Relaxed structures from a DFT study of a neutral In atom on Si's site in Cl-covered Si(001)-2×1

They can include metastable forms and reference structures, such as a clean host or a free molecule. Learned potentials proposed many of the starting structures, and made any amorphous part.

A slab (Cl16H32InSi223, net moment 1 μB), relaxed in r2SCAN+rVV10 with the first 64 atoms held:
272
Lattice="15.3748 0 0 0 15.3748 0 0 0 32.5" pbc="T T F"
H 1.133 1.922 6
H 2.711 1.922 6
H 4.977 1.922 6
H 6.554 1.922 6
H 8.82 1.922 6
H 10.398 1.922 6
H 12.664 1.922 6
H 14.242 1.922 6
H 1.133 5.766 6
H 2.711 5.766 6
H 4.977 5.766 6
H 6.554 5.766 6
H 8.82 5.766 6
H 10.398 5.766 6
H 12.664 5.766 6
H 14.242 5.766 6
H 1.133 9.609 6
H 2.711 9.609 6
H 4.977 9.609 6
H 6.554 9.609 6
H 8.82 9.609 6
H 10.398 9.609 6
H 12.664 9.609 6
H 14.242 9.609 6
H 1.133 13.453 6
H 2.711 13.453 6
H 4.977 13.453 6
H 6.554 13.453 6
H 8.82 13.453 6
H 10.398 13.453 6
H 12.664 13.453 6
H 14.242 13.453 6
Si 0 1.922 6.968
Si 3.844 1.922 6.968
Si 7.687 1.922 6.968
Si 11.531 1.922 6.968
Si 0 5.766 6.968
Si 3.844 5.766 6.968
Si 7.687 5.766 6.968
Si 11.531 5.766 6.968
Si 0 9.609 6.968
Si 3.844 9.609 6.968
Si 7.687 9.609 6.968
Si 11.531 9.609 6.968
Si 0 13.453 6.968
Si 3.844 13.453 6.968
Si 7.687 13.453 6.968
Si 11.531 13.453 6.968
Si 0 0 8.327
Si 3.844 0 8.327
Si 7.687 0 8.327
Si 11.531 0 8.327
Si 0 3.844 8.327
Si 3.844 3.844 8.327
Si 7.687 3.844 8.327
Si 11.531 3.844 8.327
Si 0 7.687 8.327
Si 3.844 7.687 8.327
Si 7.687 7.687 8.327
Si 11.531 7.687 8.327
Si 0 11.531 8.327
Si 3.844 11.531 8.327
Si 7.687 11.531 8.327
Si 11.531 11.531 8.327
Si 5.765 -0.001 9.688
Si 9.608 -0.001 9.683
Si 1.922 3.843 9.683
Si 5.765 3.843 9.689
Si 9.609 3.843 9.683
Si 13.455 3.842 9.687
Si 1.922 7.687 9.683
Si 5.765 7.687 9.689
Si 9.609 7.687 9.683
Si 13.455 7.687 9.687
Si 1.92 11.536 9.679
Si 5.766 11.532 9.688
Si 9.608 11.532 9.682
Si 13.456 11.536 9.683
Si 1.921 15.372 9.68
Si 13.456 15.369 9.683
Si 1.917 1.919 11.035
Si 9.608 1.92 11.039
Si 13.461 1.913 11.038
Si 1.921 5.765 11.041
Si 9.61 5.765 11.04
Si 13.454 5.764 11.048
Si 1.913 9.615 11.031
Si 5.764 9.611 11.049
Si 9.607 9.61 11.038
Si 13.459 9.617 11.037
Si 1.917 13.454 11.04
Si 9.605 13.453 11.041
Si 5.765 1.921 11.05
Si 5.765 5.765 11.05
Si 5.762 13.453 11.052
Si 13.448 13.452 11.052
Si 0.006 1.917 12.405
Si 3.833 1.913 12.397
Si 7.692 1.922 12.408
Si 11.537 1.906 12.384
Si 0.007 5.763 12.408
Si 3.84 5.766 12.41
Si 7.693 5.764 12.405
Si 11.528 5.763 12.403
Si 0.005 9.61 12.404
Si 3.827 9.623 12.391
Si 7.691 9.607 12.406
Si 11.536 9.622 12.384
Si 0.001 13.451 12.406
Si 3.832 13.455 12.405
Si 7.689 13.452 12.408
Si 11.519 13.452 12.407
Si 11.539 3.819 13.735
Si 3.812 7.706 13.746
Si 11.535 7.708 13.734
Si 3.826 0 13.768
Si 7.69 0 13.769
Si 11.514 -0.001 13.765
Si 0.01 3.838 13.765
Si 3.822 3.833 13.757
Si 7.703 3.846 13.768
Si 0.006 7.688 13.765
Si 7.699 7.684 13.765
Si 0.001 11.53 13.766
Si 3.823 11.534 13.765
Si 7.688 11.529 13.767
Si 11.513 11.529 13.764
Si 0.003 15.371 13.767
Si 5.757 0.001 15.109
Si 9.601 0.001 15.15
Si 5.762 3.827 15.1
Si 9.644 3.824 15.114
Si 13.453 3.836 15.103
Si 5.747 7.712 15.083
Si 9.64 7.7 15.112
Si 13.45 7.685 15.103
Si 1.912 11.53 15.148
Si 5.754 11.534 15.105
Si 9.6 11.525 15.148
Si 13.443 11.527 15.105
Si 1.913 15.371 15.149
Si 13.445 15.37 15.106
Si 1.921 3.838 15.154
Si 1.918 7.686 15.152
Si 5.592 5.782 16.361
Si 9.722 5.764 16.407
Si 1.91 1.915 16.521
Si 5.756 1.917 16.473
Si 9.595 1.924 16.52
Si 13.442 1.916 16.459
Si 1.893 5.762 16.522
Si 13.466 5.76 16.455
Si 1.906 9.609 16.518
Si 5.746 9.618 16.463
Si 9.594 9.601 16.515
Si 13.439 9.605 16.456
Si 1.909 13.45 16.519
Si 9.596 13.45 16.515
Si 13.441 13.448 16.458
Si 5.752 13.454 16.461
Si 11.548 1.912 17.846
Si 11.584 5.754 17.831
Si 11.545 9.604 17.843
Si 15.327 9.605 17.849
Si 7.644 13.448 17.849
Si 11.548 13.446 17.846
Si 15.33 13.448 17.849
Si 3.86 1.914 17.854
Si 7.647 1.872 17.867
Si 15.331 1.915 17.85
In 7.676 5.745 17.87
Si 3.832 5.761 17.865
Si 15.333 5.759 17.856
Si 3.856 9.608 17.852
Si 7.64 9.649 17.854
Si 3.861 13.449 17.851
Si 3.874 3.83 19.221
Si 11.544 3.835 19.201
Si 15.309 3.834 19.214
Si 3.863 7.691 19.218
Si 11.544 7.677 19.194
Si 15.304 7.684 19.211
Si 3.868 11.529 19.215
Si 11.556 11.524 19.204
Si 15.311 11.526 19.211
Si 7.62 11.553 19.214
Si 7.625 15.342 19.219
Si 3.872 15.367 19.216
Si 11.558 15.366 19.207
Si 15.313 15.368 19.212
Si 7.595 3.694 19.313
Si 7.576 7.836 19.299
Si 1.902 3.833 20.481
Si 9.594 3.797 20.5
Si 1.895 7.685 20.482
Si 9.585 7.684 20.48
Si 1.901 11.527 20.481
Si 9.591 11.519 20.474
Si 1.904 15.367 20.481
Si 9.595 15.358 20.481
Si 5.723 3.794 20.711
Si 13.423 3.831 20.655
Si 5.715 7.712 20.706
Si 13.42 7.679 20.652
Si 5.741 11.525 20.669
Si 13.43 11.523 20.656
Si 5.744 15.363 20.672
Si 13.432 15.366 20.658
Si 1.904 1.911 21.814
Si 9.612 1.888 21.836
Si 9.573 5.748 21.792
Si 1.898 5.759 21.805
Si 1.898 9.607 21.813
Si 9.597 9.606 21.816
Si 1.897 13.447 21.812
Si 9.592 13.437 21.811
Si 13.422 5.756 22.044
Si 13.426 9.6 22.049
Si 13.424 13.443 22.049
Si 5.72 1.888 22.102
Si 13.428 1.91 22.054
Si 5.741 5.754 22.059
Si 5.716 9.624 22.094
Si 5.735 13.444 22.068
Si 0.072 1.911 23.292
Si 3.707 1.894 23.333
Si 7.765 1.901 23.304
Si 11.429 1.893 23.327
Si 0.066 5.756 23.287
Si 3.721 5.756 23.3
Si 7.76 5.751 23.296
Si 11.403 5.752 23.283
Si 0.066 9.602 23.293
Si 3.704 9.616 23.328
Si 7.761 9.599 23.295
Si 11.419 9.603 23.306
Si 0.061 13.444 23.29
Si 3.713 13.444 23.315
Si 7.763 13.44 23.297
Si 11.414 13.439 23.304
Si 0.679 3.836 24.506
Si 3.096 3.836 24.519
Si 8.38 3.828 24.51
Si 10.797 3.831 24.509
Si 0.678 7.677 24.506
Si 3.095 7.677 24.518
Si 8.378 7.676 24.507
Si 10.795 7.673 24.505
Si 0.663 11.526 24.514
Si 3.076 11.532 24.536
Si 8.38 11.518 24.512
Si 10.798 11.52 24.523
Si 0.663 15.361 24.515
Si 3.075 15.355 24.54
Si 8.383 15.357 24.521
Si 10.801 15.352 24.537
Cl 7.674 3.831 26.444
Cl 11.498 3.85 26.445
Cl 15.338 3.837 26.436
Cl 7.671 7.675 26.441
Cl 11.5 7.666 26.439
Cl 15.338 7.678 26.437
Cl 7.661 11.516 26.441
Cl 15.306 11.527 26.438
Cl 7.66 15.347 26.449
Cl 15.301 15.365 26.436
Cl 3.793 3.846 26.456
Cl 3.793 7.672 26.454
Cl 3.772 11.532 26.473
Cl 11.489 11.52 26.461
Cl 11.485 15.329 26.478
Cl 3.771 15.351 26.477

A slab (Cl16H32InSi223, net moment 1 μB), relaxed in r2SCAN+rVV10 with the first 64 atoms held:
272
Lattice="15.3748 0 0 0 15.3748 0 0 0 32.5" pbc="T T F"
H 1.133 1.922 6
H 2.711 1.922 6
H 4.977 1.922 6
H 6.554 1.922 6
H 8.82 1.922 6
H 10.398 1.922 6
H 12.664 1.922 6
H 14.242 1.922 6
H 1.133 5.766 6
H 2.711 5.766 6
H 4.977 5.766 6
H 6.554 5.766 6
H 8.82 5.766 6
H 10.398 5.766 6
H 12.664 5.766 6
H 14.242 5.766 6
H 1.133 9.609 6
H 2.711 9.609 6
H 4.977 9.609 6
H 6.554 9.609 6
H 8.82 9.609 6
H 10.398 9.609 6
H 12.664 9.609 6
H 14.242 9.609 6
H 1.133 13.453 6
H 2.711 13.453 6
H 4.977 13.453 6
H 6.554 13.453 6
H 8.82 13.453 6
H 10.398 13.453 6
H 12.664 13.453 6
H 14.242 13.453 6
Si 0 1.922 6.968
Si 3.844 1.922 6.968
Si 7.687 1.922 6.968
Si 11.531 1.922 6.968
Si 0 5.766 6.968
Si 3.844 5.766 6.968
Si 7.687 5.766 6.968
Si 11.531 5.766 6.968
Si 0 9.609 6.968
Si 3.844 9.609 6.968
Si 7.687 9.609 6.968
Si 11.531 9.609 6.968
Si 0 13.453 6.968
Si 3.844 13.453 6.968
Si 7.687 13.453 6.968
Si 11.531 13.453 6.968
Si 0 0 8.327
Si 3.844 0 8.327
Si 7.687 0 8.327
Si 11.531 0 8.327
Si 0 3.844 8.327
Si 3.844 3.844 8.327
Si 7.687 3.844 8.327
Si 11.531 3.844 8.327
Si 0 7.687 8.327
Si 3.844 7.687 8.327
Si 7.687 7.687 8.327
Si 11.531 7.687 8.327
Si 0 11.531 8.327
Si 3.844 11.531 8.327
Si 7.687 11.531 8.327
Si 11.531 11.531 8.327
Si 1.923 0.002 9.683
Si 5.766 0.002 9.689
Si 9.612 -0.001 9.683
Si 13.454 0.001 9.69
Si 1.923 3.846 9.684
Si 5.755 3.829 9.672
Si 9.618 3.832 9.673
Si 13.452 3.847 9.691
Si 1.922 7.689 9.685
Si 5.768 7.688 9.692
Si 9.605 7.686 9.691
Si 13.452 7.689 9.692
Si 1.922 11.534 9.683
Si 5.755 11.55 9.673
Si 9.615 11.54 9.677
Si 13.452 11.531 9.692
Si 1.928 1.924 11.042
Si 9.616 1.918 11.044
Si 5.756 5.738 11.022
Si 9.618 5.743 11.027
Si 1.923 5.767 11.043
Si 1.92 9.613 11.042
Si 5.751 9.637 11.023
Si 9.613 9.622 11.036
Si 1.927 13.456 11.042
Si 9.615 13.455 11.046
Si 5.774 1.92 11.055
Si 13.459 1.923 11.053
Si 13.45 5.768 11.058
Si 13.448 9.61 11.058
Si 5.773 13.458 11.056
Si 13.458 13.455 11.053
Si 7.677 5.634 12.329
Si 7.666 9.754 12.335
Si 0.014 1.925 12.408
Si 3.845 1.924 12.407
Si 7.703 1.897 12.413
Si 11.533 1.924 12.409
Si 0.008 5.769 12.41
Si 3.844 5.763 12.404
Si 11.52 5.771 12.418
Si 0.005 9.613 12.41
Si 3.838 9.622 12.404
Si 11.519 9.609 12.421
Si 0.013 13.457 12.408
Si 3.843 13.46 12.407
Si 7.701 13.482 12.414
Si 11.533 13.456 12.41
Si 0.021 0.003 13.77
Si 3.845 0.005 13.771
Si 7.711 0.003 13.778
Si 11.534 0.003 13.771
Si 0.021 3.846 13.77
Si 3.845 3.846 13.768
Si 7.715 3.804 13.76
Si 11.535 3.845 13.772
Si 0.021 7.691 13.77
Si 3.812 7.693 13.758
In 7.755 7.683 13.775
Si 11.562 7.689 13.79
Si 0.019 11.535 13.77
Si 3.843 11.539 13.77
Si 11.533 11.536 13.773
Si 7.711 11.577 13.768
Si 5.777 0.007 15.113
Si 13.466 0.005 15.112
Si 5.781 3.845 15.101
Si 13.467 3.848 15.112
Si 13.485 7.692 15.118
Si 5.775 11.547 15.108
Si 13.466 11.537 15.114
Si 1.934 0.006 15.152
Si 9.626 0.005 15.157
Si 1.935 3.846 15.15
Si 9.625 3.854 15.153
Si 1.914 7.694 15.155
Si 5.613 7.706 15.216
Si 1.932 11.54 15.151
Si 9.625 11.532 15.156
Si 9.756 7.695 15.288
Si 1.939 1.927 16.522
Si 5.782 1.93 16.464
Si 9.632 1.931 16.522
Si 13.471 1.926 16.465
Si 1.948 5.768 16.519
Si 5.788 5.753 16.476
Si 13.479 5.767 16.468
Si 1.945 9.619 16.521
Si 5.777 9.641 16.488
Si 13.476 9.617 16.469
Si 1.938 13.46 16.523
Si 5.78 13.462 16.467
Si 9.631 13.455 16.524
Si 13.47 13.459 16.466
Si 9.676 5.749 16.566
Si 9.674 9.637 16.568
Si 3.892 1.928 17.855
Si 7.678 1.93 17.851
Si 11.584 1.928 17.859
Si 15.363 1.927 17.855
Si 11.612 5.745 17.893
Si 3.888 5.76 17.869
Si 7.691 5.775 17.855
Si 15.37 5.768 17.856
Si 3.881 9.635 17.878
Si 7.688 9.616 17.857
Si 11.609 9.643 17.895
Si 15.367 9.62 17.857
Si 3.89 13.463 17.857
Si 7.677 13.46 17.852
Si 11.583 13.46 17.86
Si 15.362 13.461 17.855
Si 3.909 0.008 19.218
Si 7.665 0.008 19.212
Si 11.6 0.007 19.218
Si 15.351 0.007 19.217
Si 3.91 3.839 19.228
Si 11.621 3.832 19.244
Si 15.356 3.846 19.219
Si 7.67 3.85 19.213
Si 3.92 7.695 19.213
Si 7.671 7.695 19.215
Si 11.611 7.693 19.221
Si 15.358 7.694 19.213
Si 7.668 11.539 19.215
Si 15.355 11.542 19.22
Si 3.905 11.554 19.233
Si 11.62 11.556 19.245
Si 1.943 0.009 20.485
Si 9.632 0.008 20.481
Si 1.943 3.847 20.491
Si 9.637 3.848 20.484
Si 1.949 7.695 20.482
Si 9.639 7.694 20.481
Si 1.939 11.547 20.495
Si 9.636 11.542 20.484
Si 5.79 0.008 20.663
Si 13.478 0.008 20.671
Si 5.794 3.849 20.666
Si 13.493 3.839 20.687
Si 5.795 7.695 20.665
Si 13.484 7.695 20.671
Si 5.793 11.542 20.668
Si 13.491 11.551 20.688
Si 1.946 1.925 21.82
Si 9.634 1.928 21.812
Si 1.95 5.773 21.812
Si 9.638 5.772 21.808
Si 1.95 9.617 21.812
Si 9.638 9.617 21.808
Si 1.944 13.468 21.822
Si 9.633 13.463 21.812
Si 5.794 1.928 22.059
Si 13.488 1.921 22.076
Si 5.794 5.772 22.057
Si 13.486 5.772 22.064
Si 5.794 9.617 22.058
Si 13.486 9.617 22.065
Si 5.794 13.463 22.06
Si 13.488 13.47 22.076
Si 0.128 1.923 23.319
Si 3.777 1.929 23.301
Si 7.811 1.928 23.303
Si 11.46 1.928 23.302
Si 0.127 5.774 23.306
Si 3.777 5.773 23.299
Si 7.813 5.773 23.298
Si 11.463 5.773 23.299
Si 0.127 9.616 23.306
Si 3.777 9.617 23.299
Si 7.813 9.617 23.298
Si 11.462 9.617 23.299
Si 0.126 13.469 23.321
Si 3.777 13.463 23.302
Si 7.81 13.463 23.303
Si 11.46 13.463 23.302
Si 0.754 0.009 24.538
Si 3.169 0.009 24.523
Si 8.427 0.008 24.52
Si 10.843 0.008 24.518
Si 0.746 3.853 24.52
Si 3.162 3.852 24.515
Si 8.428 3.852 24.514
Si 10.845 3.851 24.514
Si 0.747 7.695 24.52
Si 3.162 7.695 24.515
Si 8.429 7.695 24.512
Si 10.846 7.695 24.513
Si 0.746 11.539 24.52
Si 3.162 11.539 24.515
Si 8.428 11.539 24.513
Si 10.845 11.539 24.513
Cl 11.557 0.008 26.449
Cl 3.872 3.853 26.447
Cl 7.723 3.854 26.448
Cl 11.553 3.852 26.447
Cl 3.874 7.695 26.446
Cl 7.723 7.695 26.446
Cl 11.554 7.695 26.446
Cl 3.872 11.539 26.447
Cl 7.722 11.536 26.447
Cl 11.553 11.539 26.446
Cl 0.055 0.011 26.474
Cl 3.891 0.009 26.45
Cl 7.724 0.008 26.455
Cl 0.043 3.859 26.455
Cl 0.042 7.695 26.454
Cl 0.044 11.532 26.456

A slab (Cl15H32InSi223), relaxed in r2SCAN+rVV10 with the first 64 atoms held:
271
Lattice="15.3748 0 0 0 15.3748 0 0 0 32.5" pbc="T T F"
H 1.133 1.922 6
H 2.711 1.922 6
H 4.977 1.922 6
H 6.554 1.922 6
H 8.82 1.922 6
H 10.398 1.922 6
H 12.664 1.922 6
H 14.242 1.922 6
H 1.133 5.766 6
H 2.711 5.766 6
H 4.977 5.766 6
H 6.554 5.766 6
H 8.82 5.766 6
H 10.398 5.766 6
H 12.664 5.766 6
H 14.242 5.766 6
H 1.133 9.609 6
H 2.711 9.609 6
H 4.977 9.609 6
H 6.554 9.609 6
H 8.82 9.609 6
H 10.398 9.609 6
H 12.664 9.609 6
H 14.242 9.609 6
H 1.133 13.453 6
H 2.711 13.453 6
H 4.977 13.453 6
H 6.554 13.453 6
H 8.82 13.453 6
H 10.398 13.453 6
H 12.664 13.453 6
H 14.242 13.453 6
Si 0 1.922 6.968
Si 3.844 1.922 6.968
Si 7.687 1.922 6.968
Si 11.531 1.922 6.968
Si 0 5.766 6.968
Si 3.844 5.766 6.968
Si 7.687 5.766 6.968
Si 11.531 5.766 6.968
Si 0 9.609 6.968
Si 3.844 9.609 6.968
Si 7.687 9.609 6.968
Si 11.531 9.609 6.968
Si 0 13.453 6.968
Si 3.844 13.453 6.968
Si 7.687 13.453 6.968
Si 11.531 13.453 6.968
Si 0 0 8.327
Si 3.844 0 8.327
Si 7.687 0 8.327
Si 11.531 0 8.327
Si 0 3.844 8.327
Si 3.844 3.844 8.327
Si 7.687 3.844 8.327
Si 11.531 3.844 8.327
Si 0 7.687 8.327
Si 3.844 7.687 8.327
Si 7.687 7.687 8.327
Si 11.531 7.687 8.327
Si 0 11.531 8.327
Si 3.844 11.531 8.327
Si 7.687 11.531 8.327
Si 11.531 11.531 8.327
Si 1.922 0 9.682
Si 5.766 0 9.687
Si 9.609 0 9.681
Si 13.453 0 9.687
Si 1.922 3.844 9.682
Si 5.766 3.844 9.687
Si 9.609 3.844 9.681
Si 13.453 3.845 9.686
Si 1.922 7.687 9.682
Si 5.766 7.687 9.687
Si 9.609 7.687 9.681
Si 13.453 7.687 9.687
Si 1.922 11.531 9.682
Si 5.766 11.531 9.687
Si 9.609 11.531 9.681
Si 13.453 11.53 9.686
Si 1.922 1.922 11.039
Si 5.767 1.923 11.048
Si 9.609 1.922 11.037
Si 13.452 1.923 11.046
Si 1.922 5.766 11.038
Si 5.766 5.766 11.048
Si 9.609 5.766 11.037
Si 13.452 5.766 11.048
Si 1.922 9.609 11.038
Si 5.766 9.609 11.048
Si 9.609 9.609 11.037
Si 13.452 9.609 11.048
Si 1.922 13.453 11.039
Si 5.767 13.452 11.048
Si 9.609 13.452 11.037
Si 13.452 13.452 11.046
Si 0.004 1.924 12.4
Si 3.839 1.923 12.401
Si 7.695 1.922 12.402
Si 11.525 1.923 12.4
Si 0.005 5.766 12.401
Si 3.838 5.766 12.402
Si 7.694 5.766 12.402
Si 11.524 5.766 12.401
Si 0.005 9.608 12.401
Si 3.838 9.609 12.402
Si 7.694 9.608 12.402
Si 11.525 9.609 12.401
Si 0.004 13.45 12.4
Si 3.839 13.453 12.401
Si 7.695 13.452 12.402
Si 11.525 13.452 12.4
Si 0.004 0 13.755
Si 3.838 0 13.76
Si 7.699 0 13.76
Si 11.521 0 13.757
Si 0.007 3.845 13.761
Si 3.835 3.845 13.761
Si 7.699 3.844 13.762
Si 11.521 3.845 13.76
Si 0.007 7.687 13.761
Si 3.836 7.688 13.762
Si 7.698 7.687 13.762
Si 11.521 7.688 13.761
Si 0.007 11.529 13.761
Si 3.835 11.531 13.761
Si 7.699 11.53 13.762
Si 11.521 11.531 13.76
Si 1.918 0 15.127
Si 5.771 0 15.101
Si 9.612 0 15.138
Si 13.449 0 15.098
Si 1.921 3.845 15.137
Si 5.767 3.845 15.1
Si 9.611 3.845 15.142
Si 13.45 3.847 15.101
Si 1.921 7.687 15.138
Si 5.767 7.687 15.102
Si 9.61 7.687 15.143
Si 13.451 7.687 15.102
Si 1.921 11.529 15.138
Si 5.767 11.53 15.1
Si 9.611 11.529 15.142
Si 13.45 11.528 15.101
Si 13.45 1.923 16.449
Si 13.45 13.452 16.449
Si 1.918 1.917 16.495
Si 5.771 1.923 16.451
Si 9.613 1.921 16.506
Si 1.921 5.767 16.506
Si 5.768 5.766 16.453
Si 9.611 5.767 16.512
Si 13.447 5.768 16.456
Si 1.921 9.608 16.506
Si 5.768 9.609 16.453
Si 9.611 9.608 16.512
Si 13.448 9.607 16.456
Si 1.918 13.457 16.495
Si 5.771 13.451 16.451
Si 9.613 13.454 16.506
Si 3.868 1.915 17.823
Si 7.665 1.924 17.84
Si 11.561 1.925 17.842
Si 15.345 1.919 17.829
Si 3.874 5.767 17.836
Si 7.66 5.766 17.843
Si 15.343 5.766 17.836
Si 3.874 9.608 17.837
Si 7.66 9.609 17.843
Si 15.343 9.609 17.836
Si 11.561 13.449 17.842
Si 3.868 13.459 17.823
Si 7.665 13.451 17.84
Si 15.345 13.456 17.829
Si 11.558 5.77 17.851
Si 11.558 9.604 17.851
Si 3.887 0 19.189
Si 7.647 0 19.196
Si 11.579 0 19.195
Si 15.331 0 19.192
Si 3.878 3.833 19.178
Si 7.656 3.845 19.203
Si 11.575 3.846 19.208
Si 15.332 3.839 19.187
Si 3.891 7.687 19.201
Si 7.646 7.687 19.205
Si 11.564 7.687 19.224
Si 15.326 7.688 19.196
Si 3.878 11.542 19.178
Si 7.656 11.53 19.203
Si 11.575 11.528 19.208
Si 15.332 11.536 19.187
Si 1.923 0 20.458
Si 9.615 0 20.46
Si 1.919 3.84 20.455
Si 9.617 3.857 20.491
Si 1.918 7.687 20.46
Si 9.595 7.687 20.501
Si 1.919 11.535 20.455
Si 9.617 11.518 20.491
Si 5.764 0 20.637
Si 13.457 0 20.643
Si 5.755 3.821 20.614
Si 13.464 3.839 20.641
Si 13.464 11.536 20.641
Si 5.755 11.553 20.614
Si 5.771 7.687 20.65
Si 13.456 7.687 20.656
Si 1.923 1.921 21.786
Si 9.614 1.918 21.795
Si 1.912 5.763 21.783
Si 9.596 5.775 21.848
Si 1.912 9.612 21.783
Si 9.596 9.6 21.848
Si 1.923 13.454 21.786
Si 9.614 13.457 21.795
Si 5.765 1.916 22.032
Si 13.458 1.92 22.036
Si 5.748 5.729 21.999
Si 13.467 5.755 22.038
Si 5.748 9.646 21.999
Si 13.467 9.62 22.038
Si 5.765 13.458 22.032
Si 13.459 13.455 22.036
Si 3.75 5.748 23.248
Si 3.749 9.628 23.248
Si 0.1 1.921 23.278
Si 3.749 1.92 23.274
Si 7.783 1.883 23.276
Si 11.443 1.919 23.281
Si 7.71 5.625 23.282
Si 0.105 5.769 23.294
Si 11.469 5.771 23.304
Si 0.104 9.605 23.294
Si 11.469 9.604 23.304
Si 7.71 9.75 23.282
Si 0.1 13.454 23.278
Si 3.749 13.455 23.274
Si 7.783 13.491 23.276
Si 11.443 13.456 23.281
Si 3.188 7.688 24.442
Si 0.717 0 24.493
Si 3.133 0 24.49
Si 8.41 0 24.498
Si 10.825 0 24.498
Si 0.717 3.84 24.494
Si 3.132 3.842 24.487
Si 8.407 3.772 24.486
Si 10.824 3.838 24.494
Si 0.775 7.687 24.504
In 8.503 7.687 24.529
Si 0.717 11.534 24.495
Si 3.132 11.533 24.487
Si 10.824 11.536 24.494
Si 8.407 11.603 24.486
Si 11.102 7.687 24.619
Cl 3.983 7.688 26.35
Cl 0.012 0 26.427
Cl 3.843 0 26.423
Cl 7.699 0 26.43
Cl 11.533 0 26.432
Cl 0.004 3.838 26.427
Cl 7.709 3.834 26.43
Cl 11.501 3.838 26.441
Cl 3.848 3.854 26.418
Cl 12.141 7.688 26.393
Cl 0.005 11.536 26.427
Cl 3.847 11.522 26.418
Cl 7.71 11.54 26.43
Cl 11.501 11.537 26.441
Cl 0.244 7.687 26.492
